Relaxed structures from a DFT study of these cases:
- tricarbonyl(trimethylenemethane)ruthenium adsorbed on a full inhibitor layer of trimethoxy(propyl)silane (bound by Si(nPr)(OMe)3 → SiC6H15O3* + ½ H2; 1.8 per nm²) on bare Pt(111)
- the reaction Ru(tmm)(CO)3 → Ru(tmm)(CO)2* + CO* (Ru(tmm)(CO)3 = tricarbonyl(trimethylenemethane)ruthenium) at a full inhibitor layer of trimethoxy(propyl)silane (bound by Si(nPr)(OMe)3 → SiC6H15O3* + ½ H2; 1.8 per nm²) on bare Pt(111)
- the reaction Ru(tmm)(CO)3 → C7H5O3Ru* + H* (by C-H scission; Ru(tmm)(CO)3 = tricarbonyl(trimethylenemethane)ruthenium) at a full inhibitor layer of trimethoxy(propyl)silane (bound by Si(nPr)(OMe)3 → SiC6H15O3* + ½ H2; 1.8 per nm²) on bare Pt(111)
- the reaction [C6H15O3Si]* + Ru(tmm)(CO)3 → [C6H15O3Si]Ru(tmm)(CO)2* + CO (Ru(tmm)(CO)3 = tricarbonyl(trimethylenemethane)ruthenium) at a full inhibitor layer of trimethoxy(propyl)silane (bound by Si(nPr)(OMe)3 → SiC6H15O3* + ½ H2; 1.8 per nm²) on bare Pt(111)
- tricarbonyl(trimethylenemethane)ruthenium adsorbed on a full inhibitor layer of trimethoxy(propyl)silane (bound by Si(nPr)(OMe)3 → SiC6H15O3* + ½ H2; 1.8 per nm²), less one molecule per cell, on bare Pt(111)
- the reaction Ru(tmm)(CO)3 → Ru(tmm)(CO)2* + CO* (Ru(tmm)(CO)3 = tricarbonyl(trimethylenemethane)ruthenium) at a full inhibitor layer of trimethoxy(propyl)silane (bound by Si(nPr)(OMe)3 → SiC6H15O3* + ½ H2; 1.8 per nm²), less one molecule per cell, on bare Pt(111)

They can include metastable forms and reference structures, such as a clean host or a free molecule. Learned potentials proposed many of the starting structures, and made any amorphous part.

A slab (C25H51O12Pt100RuSi3), relaxed in r2SCAN+rVV10 with the first 50 atoms held:
192
Lattice="13.878 0 0 -6.939 12.0187 0 0 0 30" pbc="T T F"
Pt 0 1.602 6
Pt 2.776 1.602 6
Pt 5.551 1.602 6
Pt 8.327 1.602 6
Pt 11.102 1.602 6
Pt -1.388 4.006 6
Pt 1.388 4.006 6
Pt 4.163 4.006 6
Pt 6.939 4.006 6
Pt 9.715 4.006 6
Pt -2.776 6.41 6
Pt 0 6.41 6
Pt 2.776 6.41 6
Pt 5.551 6.41 6
Pt 8.327 6.41 6
Pt -4.163 8.814 6
Pt -1.388 8.814 6
Pt 1.388 8.814 6
Pt 4.163 8.814 6
Pt 6.939 8.814 6
Pt -5.551 11.217 6
Pt -2.776 11.217 6
Pt 0 11.217 6
Pt 2.776 11.217 6
Pt 5.551 11.217 6
Pt 1.388 0.801 8.266
Pt 4.163 0.801 8.266
Pt 6.939 0.801 8.266
Pt 9.715 0.801 8.266
Pt 12.49 0.801 8.266
Pt 0 3.205 8.266
Pt 2.776 3.205 8.266
Pt 5.551 3.205 8.266
Pt 8.327 3.205 8.266
Pt 11.102 3.205 8.266
Pt -1.388 5.609 8.266
Pt 1.388 5.609 8.266
Pt 4.163 5.609 8.266
Pt 6.939 5.609 8.266
Pt 9.715 5.609 8.266
Pt -2.776 8.012 8.266
Pt 0 8.012 8.266
Pt 2.776 8.012 8.266
Pt 5.551 8.012 8.266
Pt 8.327 8.012 8.266
Pt -4.163 10.416 8.266
Pt -1.388 10.416 8.266
Pt 1.388 10.416 8.266
Pt 4.163 10.416 8.266
Pt 6.939 10.416 8.266
Pt 2.776 0.018 10.54
Pt -1.378 2.409 10.504
Pt 1.411 2.376 10.542
Pt 6.925 2.39 10.516
Pt 9.739 2.398 10.503
Pt -2.776 4.825 10.544
Pt -0.005 4.8 10.504
Pt 2.77 4.809 10.476
Pt 5.548 4.791 10.51
Pt 8.31 4.773 10.532
Pt 1.362 7.2 10.493
Pt 4.169 7.221 10.49
Pt 6.957 7.2 10.487
Pt -5.526 9.602 10.49
Pt -2.763 9.641 10.509
Pt -0.018 9.612 10.494
Pt 2.771 9.606 10.502
Pt 5.557 9.633 10.545
Pt 1.415 12.004 10.493
Pt 6.92 11.991 10.534
Pt 5.558 0.048 10.557
Pt 4.133 2.374 10.596
Pt -4.137 7.186 10.555
Pt -1.426 7.2 10.559
Pt 4.189 12.001 10.568
Pt 8.376 1.544 12.745
Pt 0.016 1.569 12.745
Pt 4.072 4.052 12.732
Pt 11.129 1.529 12.816
Pt -1.329 4.018 12.812
Pt 1.373 4.02 12.771
Pt 6.979 4.011 12.842
Pt 9.72 4.021 12.791
Pt -0.006 6.428 12.794
Pt 2.762 6.427 12.775
Pt 5.54 6.417 12.768
Pt 8.334 6.401 12.774
Pt -4.149 8.822 12.783
Pt -1.374 8.819 12.81
Pt 1.381 8.796 12.77
Pt 4.165 8.787 12.781
Pt 6.957 8.78 12.755
Pt -5.531 11.19 12.758
Pt -2.75 11.227 12.787
Pt 0.015 11.193 12.769
Pt 2.783 11.173 12.813
Pt 5.585 1.627 12.966
Pt 2.771 1.582 13.126
Pt -2.745 6.452 13.101
Pt 5.573 11.155 13.066
H 11.107 3.194 13.631
C 6.114 2.985 14.381
H 5.291 3.592 14.762
H 1.92 0.244 15.15
H 0.355 2.056 15.053
H 10.812 5.023 15.145
C -2.928 6.116 15.15
H 5.356 8.419 15.139
C 5.787 11.233 15.147
H 13.337 0.124 15.244
C 2.347 1.269 15.164
H 8.816 6.48 15.153
H -4.019 8.786 15.215
H 7.476 9.892 15.205
H 7.272 0.662 15.263
H 1.801 5.408 15.252
H -1.719 9.963 15.341
C 7.153 2.797 15.393
H 3.017 8.872 15.386
H 1.51 3.247 15.513
H 1.369 9.478 15.601
O 2.796 10.938 15.558
O -2.06 11.971 15.596
C 1.247 2.203 15.685
H 3.429 3.777 15.727
C 7.677 1.536 15.762
H 12.243 2.638 15.765
C 9.685 6.701 15.798
C 6.576 10.093 15.803
O 10.723 1.224 15.851
O -0.147 5.4 15.894
H 1.26 6.94 15.936
C 2.409 9.615 15.911
C 1.19 5.854 16.043
Si 4.202 11.665 16.006
H 8.712 1.452 16.074
H 6.889 4.821 16.09
C -4.172 8.182 16.124
C 5.828 8.791 16.056
C -1.523 10.747 16.074
H -0.439 10.853 16.184
Si 3.814 0.971 16.251
C 7.428 3.894 16.274
Si -1.465 6.296 16.278
C 11.416 2.327 16.41
H 6.512 8.011 16.403
H 10.719 3.165 16.489
H 8.46 4.057 16.57
O -0.962 7.84 16.551
H 8.758 8.488 16.57
O 4.654 2.383 16.667
C 3.953 3.646 16.675
H 9.519 6.144 16.731
H 4.686 4.443 16.782
H -3.366 8.428 16.819
H 5.055 8.923 16.817
H 6.932 10.476 16.771
H 1.584 5.557 17.024
H 2.497 9.459 16.993
H -1.956 10.464 17.034
C 0.835 2.006 17.143
H -4.509 10.723 17.11
H 0.391 1.019 17.301
H 11.795 2.091 17.409
H 0.088 2.754 17.409
H 3.249 3.677 17.509
Ru 6.632 2.328 17.649
O 4.485 11.33 17.594
O -2.063 5.685 17.693
O 3.428 0.432 17.754
H 1.672 2.102 17.837
C -0.469 8.206 17.83
H 0.015 9.18 17.75
C -4.257 11.27 18.022
H 0.271 7.489 18.208
H 2.51 11.693 18.179
C 8.3 2.42 18.432
H -0.324 4.758 18.371
C 6.281 0.624 18.514
H -5.183 11.536 18.538
H -1.284 8.275 18.559
C 3.5 11.478 18.601
C -1.314 5.07 18.72
H -3.668 10.615 18.669
O 9.318 2.535 18.941
C 5.921 3.456 19.032
H -1.85 4.185 19.071
O -0.702 11.672 19.112
H 3.435 10.552 19.178
H 10.713 0.274 19.274
H -1.188 5.756 19.564
O 5.564 4.139 19.874

A slab (C18H45O9Pt100Si3), relaxed in r2SCAN+rVV10 with the first 50 atoms held:
175
Lattice="13.878 0 0 -6.939 12.0187 0 0 0 27.5" pbc="T T F"
Pt 0 1.602 6
Pt 2.776 1.602 6
Pt 5.551 1.602 6
Pt 8.327 1.602 6
Pt 11.102 1.602 6
Pt -1.388 4.006 6
Pt 1.388 4.006 6
Pt 4.163 4.006 6
Pt 6.939 4.006 6
Pt 9.715 4.006 6
Pt -2.776 6.41 6
Pt 0 6.41 6
Pt 2.776 6.41 6
Pt 5.551 6.41 6
Pt 8.327 6.41 6
Pt -4.163 8.814 6
Pt -1.388 8.814 6
Pt 1.388 8.814 6
Pt 4.163 8.814 6
Pt 6.939 8.814 6
Pt -5.551 11.217 6
Pt -2.776 11.217 6
Pt 0 11.217 6
Pt 2.776 11.217 6
Pt 5.551 11.217 6
Pt 1.388 0.801 8.266
Pt 4.163 0.801 8.266
Pt 6.939 0.801 8.266
Pt 9.715 0.801 8.266
Pt 12.49 0.801 8.266
Pt 0 3.205 8.266
Pt 2.776 3.205 8.266
Pt 5.551 3.205 8.266
Pt 8.327 3.205 8.266
Pt 11.102 3.205 8.266
Pt -1.388 5.609 8.266
Pt 1.388 5.609 8.266
Pt 4.163 5.609 8.266
Pt 6.939 5.609 8.266
Pt 9.715 5.609 8.266
Pt -2.776 8.012 8.266
Pt 0 8.012 8.266
Pt 2.776 8.012 8.266
Pt 5.551 8.012 8.266
Pt 8.327 8.012 8.266
Pt -4.163 10.416 8.266
Pt -1.388 10.416 8.266
Pt 1.388 10.416 8.266
Pt 4.163 10.416 8.266
Pt 6.939 10.416 8.266
Pt 2.78 0.008 10.54
Pt 5.553 0.016 10.515
Pt -1.39 2.407 10.5
Pt 1.401 2.377 10.525
Pt 6.926 2.398 10.499
Pt 9.73 2.411 10.495
Pt -2.775 4.829 10.545
Pt 0.005 4.797 10.492
Pt 2.779 4.804 10.497
Pt 5.541 4.804 10.5
Pt 8.323 4.802 10.494
Pt -1.417 7.192 10.546
Pt 1.377 7.199 10.494
Pt 4.172 7.226 10.493
Pt 6.953 7.208 10.493
Pt -5.532 9.603 10.491
Pt -2.77 9.634 10.517
Pt -0.009 9.602 10.493
Pt 2.778 9.619 10.513
Pt 5.557 9.64 10.548
Pt 1.419 12.016 10.504
Pt 6.918 12 10.526
Pt 4.14 2.39 10.564
Pt -4.135 7.193 10.554
Pt 4.181 12.008 10.573
Pt 0.015 11.214 12.741
Pt -0.017 1.606 12.752
Pt 5.562 1.646 12.811
Pt 8.32 1.621 12.768
Pt 11.081 1.621 12.797
Pt -1.389 4.01 12.779
Pt 1.376 4.021 12.759
Pt 4.161 4.034 12.788
Pt 6.943 4.033 12.776
Pt 9.707 4.019 12.775
Pt -0.001 6.412 12.782
Pt 2.782 6.411 12.772
Pt 5.551 6.41 12.786
Pt 8.328 6.405 12.785
Pt -4.168 8.81 12.78
Pt -1.37 8.793 12.788
Pt 1.387 8.794 12.763
Pt 4.173 8.788 12.783
Pt 6.946 8.79 12.767
Pt -5.56 11.204 12.751
Pt -2.771 11.209 12.81
Pt 2.771 11.21 12.827
Pt 2.746 1.615 12.977
Pt 5.572 11.194 13.03
Pt -2.751 6.423 13.083
C 2.498 1.466 15.045
H 1.141 3.144 15.057
H 10.786 5.025 15.131
C -2.928 6.113 15.135
H 8.82 6.493 15.148
H -3.987 8.798 15.128
C 5.797 11.391 15.104
H 13.361 0.279 15.161
H 1.769 0.651 15.175
H 1.851 5.559 15.201
H 5.305 8.602 15.195
O -2.538 11.383 15.185
O 5.428 1.789 15.334
H 7.448 10.023 15.267
O 2.8 11.161 15.253
H -0.461 11.254 15.283
O 10.821 1.497 15.423
H -1.627 2.999 15.394
H 2.915 9.088 15.43
H -1.365 9.711 15.401
H 1.294 9.799 15.514
H 5.399 3.852 15.567
Si 4.106 0.903 15.729
C 1.941 2.733 15.694
H 2.71 3.511 15.733
C -1.35 10.758 15.697
H 6.974 3.056 15.762
O -0.1 5.454 15.831
C 9.698 6.729 15.779
C 2.334 9.929 15.818
C 6.54 10.272 15.832
Si 4.17 11.935 15.784
H 1.239 7.054 15.916
C 5.907 2.973 15.977
C 1.22 5.964 15.996
C 11.55 2.53 16.094
C -4.154 8.223 16.056
C 5.745 9.006 16.116
Si -1.45 6.283 16.252
H 10.84 3.278 16.451
O -0.99 7.834 16.546
H 6.383 8.225 16.536
H 8.774 8.554 16.477
H 9.531 6.194 16.724
H -3.352 8.497 16.746
H 4.939 9.2 16.829
H 6.885 10.691 16.791
H -1.34 10.838 16.788
H 12.11 2.134 16.947
H 2.41 9.963 16.908
H 1.628 5.655 16.966
H 0.697 1.616 17.08
C 1.354 2.492 17.085
H 5.743 2.904 17.054
O 4.134 0.843 17.371
H 0.755 3.351 17.389
H -4.165 11.265 17.436
O 4.214 11.769 17.417
H 9.156 0.322 17.687
O -2.022 5.633 17.655
H -0.066 9.231 17.716
H 2.133 2.328 17.829
C -0.511 8.239 17.815
C -3.553 11.891 18.094
C 10.102 0.252 18.235
H 0.259 7.561 18.201
H -0.18 5.059 18.458
H -1.327 8.287 18.544
H 10.354 1.247 18.609
H -2.865 11.243 18.643
C -1.248 5.066 18.693
H 2.731 0.374 18.809
H -1.565 4.033 18.864
H 3.032 11.597 19.084
H -1.398 5.633 19.616

A slab (C25H51O12Pt100RuSi3), relaxed in r2SCAN+rVV10 with the first 50 atoms held:
192
Lattice="13.878 0 0 -6.939 12.0187 0 0 0 30" pbc="T T F"
Pt 0 1.602 6
Pt 2.776 1.602 6
Pt 5.551 1.602 6
Pt 8.327 1.602 6
Pt 11.102 1.602 6
Pt -1.388 4.006 6
Pt 1.388 4.006 6
Pt 4.163 4.006 6
Pt 6.939 4.006 6
Pt 9.715 4.006 6
Pt -2.776 6.41 6
Pt 0 6.41 6
Pt 2.776 6.41 6
Pt 5.551 6.41 6
Pt 8.327 6.41 6
Pt -4.163 8.814 6
Pt -1.388 8.814 6
Pt 1.388 8.814 6
Pt 4.163 8.814 6
Pt 6.939 8.814 6
Pt -5.551 11.217 6
Pt -2.776 11.217 6
Pt 0 11.217 6
Pt 2.776 11.217 6
Pt 5.551 11.217 6
Pt 1.388 0.801 8.266
Pt 4.163 0.801 8.266
Pt 6.939 0.801 8.266
Pt 9.715 0.801 8.266
Pt 12.49 0.801 8.266
Pt 0 3.205 8.266
Pt 2.776 3.205 8.266
Pt 5.551 3.205 8.266
Pt 8.327 3.205 8.266
Pt 11.102 3.205 8.266
Pt -1.388 5.609 8.266
Pt 1.388 5.609 8.266
Pt 4.163 5.609 8.266
Pt 6.939 5.609 8.266
Pt 9.715 5.609 8.266
Pt -2.776 8.012 8.266
Pt 0 8.012 8.266
Pt 2.776 8.012 8.266
Pt 5.551 8.012 8.266
Pt 8.327 8.012 8.266
Pt -4.163 10.416 8.266
Pt -1.388 10.416 8.266
Pt 1.388 10.416 8.266
Pt 4.163 10.416 8.266
Pt 6.939 10.416 8.266
Pt 2.769 0.015 10.534
Pt 5.554 0.008 10.507
Pt -1.379 2.402 10.488
Pt 1.406 2.38 10.53
Pt 6.926 2.393 10.506
Pt 9.734 2.402 10.491
Pt -2.773 4.825 10.537
Pt 0.012 4.805 10.507
Pt 2.792 4.797 10.503
Pt 5.544 4.798 10.507
Pt 8.326 4.8 10.49
Pt 1.376 7.199 10.498
Pt 4.178 7.226 10.488
Pt 6.961 7.21 10.488
Pt -5.53 9.608 10.497
Pt -2.772 9.617 10.494
Pt -0.008 9.602 10.491
Pt 2.787 9.619 10.513
Pt 5.567 9.632 10.548
Pt 1.415 12.004 10.509
Pt 6.921 11.997 10.541
Pt 4.152 2.387 10.567
Pt -4.13 7.195 10.557
Pt -1.399 7.185 10.561
Pt 4.185 12.002 10.571
Pt 0.001 1.594 12.761
Pt 5.566 1.588 12.82
Pt 8.342 1.602 12.751
Pt 11.115 1.606 12.789
Pt -1.385 3.991 12.764
Pt 1.39 4.016 12.762
Pt 4.176 4.022 12.809
Pt 6.96 4.014 12.778
Pt 9.713 4.002 12.769
Pt 0.006 6.412 12.82
Pt 2.801 6.41 12.753
Pt 5.571 6.411 12.773
Pt 8.326 6.398 12.78
Pt -4.164 8.815 12.797
Pt -1.38 8.818 12.778
Pt 1.394 8.811 12.759
Pt 4.172 8.783 12.784
Pt 6.959 8.788 12.779
Pt -5.535 11.198 12.777
Pt -2.772 11.195 12.772
Pt -0.003 11.201 12.766
Pt 2.776 11.203 12.835
Pt 2.767 1.593 12.988
Pt -2.796 6.42 13.033
Pt 5.575 11.179 13.023
H 0.504 1.819 15.002
C 2.649 1.538 15.074
H -2.364 5.064 15.097
C -2.729 6.106 15.09
H 4.548 8.6 15.128
C 5.717 11.211 15.113
O 5.534 1.587 15.215
O 0.072 6.468 15.197
H 9.037 8.029 15.244
H 6.96 9.445 15.199
O 2.775 11.299 15.202
H 2.659 0.464 15.31
H 9.609 2.888 15.291
H 9.103 5.48 15.321
H -2.951 9.588 15.322
H 0.84 10.644 15.34
H 6.514 11.95 15.262
H 7.527 1.16 15.385
O 4.113 3.94 15.391
H 1.89 7.447 15.355
O 11.169 1.553 15.504
H 7.138 2.885 15.509
H 1.377 3.25 15.484
C 1.358 2.161 15.619
H 5.876 5.001 15.698
H 1.913 5.695 15.67
H 4.377 5.937 15.71
C 6.814 1.879 15.795
Si 4.156 2.345 15.767
C 1.353 6.619 15.827
C 6.154 9.908 15.791
H -1.581 10.615 15.777
Si 4.172 11.954 15.799
C 9.825 6.108 15.862
Si -1.331 7.016 15.886
C 4.832 4.998 16.027
O -1.241 8.619 16.006
C -2.141 9.716 16.046
C 1.739 10.653 15.96
C 10.225 2.452 16.086
C 5.07 8.875 16.06
C 9.202 7.459 16.166
H 2.026 9.623 16.182
H 5.507 7.96 16.468
H 10.768 3.253 16.59
H -0.923 4.531 16.642
H 8.234 7.34 16.66
H 6.624 10.179 16.75
H 9.583 1.95 16.816
H 10.018 5.592 16.817
H -4.044 8.052 16.829
H 4.328 9.244 16.772
H 6.769 1.79 16.883
H 1.229 6.814 16.897
H 1.563 11.192 16.889
C 1.057 1.806 17.073
H 4.775 4.894 17.113
H -2.555 9.83 17.052
H 1.06 0.72 17.216
H 0.064 2.17 17.35
O 4.273 2.311 17.404
O 3.979 11.729 17.414
O -1.201 6.434 17.468
C -0.986 5.022 17.617
H 5.192 0.452 17.694
H 1.787 2.241 17.758
C 4.425 1.096 18.133
H -0.047 4.858 18.149
H 3.483 0.541 18.167
C 8.083 4.302 18.209
H -1.809 4.597 18.194
H 11.794 1.376 18.305
H 5.836 11.912 18.336
C 11.756 0.285 18.402
O 7.314 5.111 18.362
O -0.166 10.32 18.535
C -0.553 9.258 18.769
H 4.721 1.348 19.152
H 11.346 0.034 19.38
Ru -1.161 7.612 19.425
C -2.979 8.088 19.452
O -4.072 8.428 19.593
H 1.176 5.947 19.731
C 0.831 6.87 20.186
H 1.579 7.644 20.305
H -0.992 4.899 20.429
C -1.275 5.855 20.855
C -0.257 6.819 21.106
H -2.154 5.851 21.487
C -0.765 8.118 21.477
H -0.058 8.928 21.611
H -1.645 8.165 22.107

A slab (C24H51O11Pt100RuSi3), relaxed in r2SCAN+rVV10 with the first 50 atoms held:
190
Lattice="13.878 0 0 -6.939 12.0187 0 0 0 30" pbc="T T F"
Pt 0 1.602 6
Pt 2.776 1.602 6
Pt 5.551 1.602 6
Pt 8.327 1.602 6
Pt 11.102 1.602 6
Pt -1.388 4.006 6
Pt 1.388 4.006 6
Pt 4.163 4.006 6
Pt 6.939 4.006 6
Pt 9.715 4.006 6
Pt -2.776 6.41 6
Pt 0 6.41 6
Pt 2.776 6.41 6
Pt 5.551 6.41 6
Pt 8.327 6.41 6
Pt -4.163 8.814 6
Pt -1.388 8.814 6
Pt 1.388 8.814 6
Pt 4.163 8.814 6
Pt 6.939 8.814 6
Pt -5.551 11.217 6
Pt -2.776 11.217 6
Pt 0 11.217 6
Pt 2.776 11.217 6
Pt 5.551 11.217 6
Pt 1.388 0.801 8.266
Pt 4.163 0.801 8.266
Pt 6.939 0.801 8.266
Pt 9.715 0.801 8.266
Pt 12.49 0.801 8.266
Pt 0 3.205 8.266
Pt 2.776 3.205 8.266
Pt 5.551 3.205 8.266
Pt 8.327 3.205 8.266
Pt 11.102 3.205 8.266
Pt -1.388 5.609 8.266
Pt 1.388 5.609 8.266
Pt 4.163 5.609 8.266
Pt 6.939 5.609 8.266
Pt 9.715 5.609 8.266
Pt -2.776 8.012 8.266
Pt 0 8.012 8.266
Pt 2.776 8.012 8.266
Pt 5.551 8.012 8.266
Pt 8.327 8.012 8.266
Pt -4.163 10.416 8.266
Pt -1.388 10.416 8.266
Pt 1.388 10.416 8.266
Pt 4.163 10.416 8.266
Pt 6.939 10.416 8.266
Pt 2.768 0.015 10.532
Pt 5.554 0.008 10.507
Pt -1.38 2.403 10.488
Pt 1.405 2.38 10.528
Pt 6.925 2.394 10.507
Pt 9.733 2.403 10.49
Pt -2.774 4.825 10.538
Pt 0.011 4.805 10.508
Pt 2.792 4.797 10.502
Pt 5.543 4.799 10.507
Pt 8.325 4.801 10.49
Pt 1.374 7.199 10.5
Pt 4.177 7.227 10.487
Pt 6.96 7.211 10.489
Pt -5.531 9.607 10.496
Pt -2.774 9.616 10.493
Pt -0.009 9.602 10.491
Pt 2.785 9.618 10.514
Pt 5.566 9.633 10.548
Pt 1.415 12.004 10.509
Pt 6.919 11.999 10.54
Pt 4.152 2.387 10.567
Pt -4.129 7.194 10.558
Pt -1.398 7.183 10.565
Pt 4.183 12.002 10.57
Pt 2.8 6.412 12.749
Pt -0.003 1.596 12.761
Pt 5.563 1.587 12.821
Pt 8.341 1.603 12.75
Pt 11.112 1.607 12.788
Pt -1.389 3.99 12.765
Pt 1.388 4.016 12.759
Pt 4.173 4.023 12.809
Pt 6.957 4.016 12.777
Pt 9.711 4.002 12.77
Pt -0.003 6.414 12.826
Pt 5.568 6.413 12.774
Pt 8.324 6.399 12.782
Pt -4.167 8.817 12.797
Pt -1.385 8.819 12.778
Pt 1.391 8.814 12.759
Pt 4.168 8.786 12.787
Pt 6.954 8.791 12.778
Pt -5.541 11.199 12.773
Pt -2.776 11.195 12.768
Pt -0.004 11.202 12.764
Pt 2.775 11.209 12.836
Pt 2.762 1.594 12.98
Pt -2.797 6.422 13.04
Pt 5.57 11.185 13.026
H 0.499 1.82 14.983
C 2.642 1.518 15.064
H -2.465 5.033 15.098
C -2.755 6.098 15.097
H 4.536 8.645 15.148
C 5.724 11.217 15.116
O 5.525 1.568 15.197
O 0.078 6.403 15.158
H 6.982 9.463 15.161
O 2.767 11.317 15.227
H 2.656 0.44 15.286
H 9.654 2.92 15.298
H 9.037 5.619 15.297
H -4.698 8.174 15.252
H -2.724 9.489 15.297
H 0.961 10.372 15.323
H 6.515 11.964 15.259
H 7.208 2.769 15.418
O 4.111 3.917 15.425
H 1.854 7.453 15.358
H 7.476 1.015 15.479
O 11.174 1.55 15.547
H 1.379 3.221 15.535
H 1.966 5.683 15.529
C 1.351 2.127 15.622
H -1.229 10.378 15.604
H 5.917 4.918 15.683
C 6.808 1.821 15.79
Si 4.148 2.314 15.766
H 4.448 5.898 15.772
C 1.37 6.565 15.771
C 6.185 9.914 15.776
Si 4.178 11.948 15.822
C 9.794 6.185 15.858
Si -1.31 6.888 15.934
C -1.925 9.649 16.025
C 1.83 10.519 15.967
C 10.212 2.44 16.11
C 4.887 4.94 16.053
C 5.116 8.871 16.06
C 9.264 7.575 16.168
H 2.265 9.55 16.212
O -1.222 8.448 16.306
H -0.927 4.298 16.424
H 5.571 7.934 16.388
H 8.268 7.517 16.613
H 10.734 3.208 16.684
H 6.678 10.18 16.725
H 9.514 1.916 16.772
H 9.932 5.645 16.809
H 4.422 9.203 16.836
H 6.722 1.851 16.879
H 1.264 6.669 16.855
H -3.97 8.108 16.87
H 1.55 11.026 16.89
H -2.348 10.036 16.954
C 1.035 1.707 17.056
H 4.868 4.817 17.138
H 1.048 0.617 17.15
H 0.036 2.048 17.336
O 4.258 2.238 17.402
C -0.775 4.737 17.415
O -1.151 6.122 17.431
O 3.989 11.694 17.431
H 0.278 4.64 17.685
H 5.252 0.444 17.805
H 1.753 2.118 17.769
H 3.483 0.37 17.925
C 4.358 1.002 18.103
H -1.385 4.205 18.146
C 11.767 0.203 18.442
H 11.804 1.297 18.396
H 5.848 11.836 18.357
O 1.292 9.006 18.865
C 0.413 8.277 19.031
H 4.419 1.222 19.168
C -2.332 8.432 19.231
O -3.123 9.274 19.23
H 4.42 11.925 19.407
Ru -1.006 7.132 19.478
H 0.149 4.545 20.079
H -2.354 4.677 20.173
C 0.181 5.523 20.545
C -2.247 5.646 20.646
H 1.151 5.845 20.902
H -3.147 6.062 21.08
C -0.986 6.003 21.209
C -0.896 7.386 21.609
H 0.055 7.756 21.971
H -1.77 7.852 22.05
